Relaxed crystal structures

Sr2CdTeO6 (P21/c), relaxed in HSEsol:
{"group": "P2_1/c", "cell": {"a": 5.705, "b": 5.795, "c": 9.896, "beta": 125.28}, "sites": [["Sr", "4e", 0.2401, 0.041, 0.7493], ["Cd", "2a", 0, 0, 0], ["Te", "2d", 0.5, 0, 0.5], ["O", "4e", 0.1921, 0.1896, 0.461], ["O", "4e", 0.2683, 0.732, 0.4534], ["O", "4e", 0.3524, 0.0265, 0.2713]]}

BaSrMgWO6 (P4/nmm), relaxed in r2SCAN:
{"group": "P4/nmm", "origin": 2, "cell": {"a": 5.663, "c": 8.01}, "sites": [["Ba", "2a", 0.75, 0.25, 0], ["Sr", "2b", 0.75, 0.25, 0.5], ["Mg", "2c", 0.25, 0.25, 0.2518], ["W", "2c", 0.25, 0.25, 0.7425], ["O", "2c", 0.25, 0.25, 0.9857], ["O", "2c", 0.25, 0.25, 0.5057], ["O", "8j", 0.5097, 0.5097, 0.2579]]}
